Relaxed structures: F-43m CuBr(110) on P-4m2 AlGaAs2(100) [zincblende (110)]

1 cell of CuBr(110) on 1 of AlGaAs2(100), with [1-10] along [010]; the film is strained by +0.9% and +0.5% in the plane and −0.9% along its normal. The learned potential PET-MAD placed the film on the substrate, for up to three pairs of terminations. DFT then relaxed up to 6 Å on each side of the interface, with the rest of the substrate held and the rest of the film rigid, and the same atoms of each slab alone.

The interface (6 Al, 12 As, 12 Br, 12 Cu and 6 Ga atoms), relaxed in r2SCAN+rVV10:
48
Lattice="3.9959 0 0 0 5.6719 0 0 0 60.48" pbc="T T F"
As 1.995 4.082 7.231
Ga 3.993 5.254 7.923
Al 1.998 2.846 9.363
As 3.994 1.431 9.481
As 2.001 4.216 11.435
Ga 0.004 5.653 11.479
As 0 1.421 13.457
Al 1.998 2.836 13.457
Ga 0 0 15.455
As 1.998 4.251 15.455
As 0 1.421 17.453
Al 1.998 2.836 17.453
Ga 0 0 19.451
As 1.998 4.251 19.451
As 0 1.421 21.449
Al 1.998 2.836 21.449
Ga 0 0 23.447
As 1.998 4.251 23.447
As 3.994 1.422 25.44
Al 1.996 2.841 25.451
Ga 3.993 0.025 27.453
As 1.995 4.271 27.458
Al 1.992 2.699 29.319
As 3.99 1.353 29.498
Cu 0.004 5.598 31.284
Br 1.991 4.013 31.494
Cu 1.97 2.451 33.396
Br 3.969 1.068 33.483
Br 1.965 3.898 35.393
Cu 3.965 5.282 35.441
Br 3.951 1.083 37.381
Cu 1.955 2.48 37.38
Br 1.953 3.919 39.352
Cu 3.953 5.316 39.351
Br 3.951 1.083 41.322
Cu 1.955 2.48 41.321
Br 1.953 3.919 43.293
Cu 3.953 5.316 43.292
Br 3.951 1.083 45.264
Cu 1.955 2.48 45.263
Br 1.953 3.919 47.235
Cu 3.953 5.316 47.233
Br 3.955 1.249 49.056
Cu 1.96 2.611 49.453
Br 1.964 4.293 51.145
Cu 3.964 0.218 51.239
Cu 1.97 1.972 51.999
Br 3.967 1.446 53.253

The strained slab of F-43m CuBr(110) alone (12 Br and 12 Cu atoms), relaxed in r2SCAN+rVV10:
24
Lattice="3.9959 0 0 0 5.6719 0 0 0 35.84" pbc="T T F"
Br 1.979 4.278 6.986
Cu 3.987 4.929 8.166
Cu 1.611 3.073 8.986
Br 3.727 1.485 9.105
Cu 3.971 5.44 10.743
Br 1.946 4.1 11.16
Br 3.94 1.097 12.982
Cu 1.943 2.494 12.98
Br 1.942 3.933 14.952
Cu 3.941 5.329 14.951
Br 3.94 1.097 16.923
Cu 1.943 2.494 16.922
Br 1.942 3.933 18.894
Cu 3.941 5.329 18.893
Br 3.94 1.097 20.864
Cu 1.943 2.494 20.863
Br 1.942 3.933 22.835
Cu 3.941 5.329 22.834
Br 3.944 1.263 24.657
Cu 1.949 2.625 25.054
Br 1.952 4.307 26.746
Cu 3.953 0.231 26.839
Cu 1.959 1.986 27.6
Br 3.955 1.46 28.854

The interface (6 Al, 12 As, 12 Br, 12 Cu and 6 Ga atoms), relaxed in r2SCAN+rVV10:
48
Lattice="3.9959 0 0 0 5.6719 0 0 0 60.48" pbc="T T F"
As 3.987 1.241 7.221
Al 1.989 2.427 7.878
Ga 0 0.022 9.369
As 1.997 4.26 9.461
As 3.993 1.405 11.435
Al 1.996 2.828 11.461
Ga 0 0 13.446
As 1.998 4.251 13.446
As 0 1.421 15.444
Al 1.998 2.836 15.444
Ga 0 0 17.442
As 1.998 4.251 17.442
As 0 1.421 19.44
Al 1.998 2.836 19.44
Ga 0 0 21.438
As 1.998 4.251 21.438
As 0 1.421 23.436
Al 1.998 2.836 23.436
As 2.002 4.247 25.439
Ga 0.004 5.67 25.431
As 0.006 1.438 27.43
Al 2.004 2.856 27.465
Ga 0.008 5.49 29.243
As 2.006 4.162 29.524
Cu 2 2.738 31.32
Br 0.007 1.21 31.497
Cu 0.021 5.346 33.398
Br 2.018 3.954 33.486
Br 0.023 1.105 35.404
Cu 2.02 2.491 35.441
Br 2.027 3.956 37.388
Cu 0.031 5.353 37.387
Br 0.029 1.12 39.359
Cu 2.029 2.517 39.358
Br 2.027 3.956 41.33
Cu 0.031 5.353 41.329
Br 0.029 1.12 43.3
Cu 2.029 2.517 43.299
Br 2.027 3.956 45.271
Cu 0.031 5.353 45.27
Br 0.029 1.12 47.242
Cu 2.029 2.517 47.241
Br 2.031 4.122 49.064
Cu 0.036 5.484 49.461
Br 0.04 1.494 51.152
Cu 2.04 3.091 51.246
Cu 0.046 4.845 52.007
Br 2.043 4.319 53.261
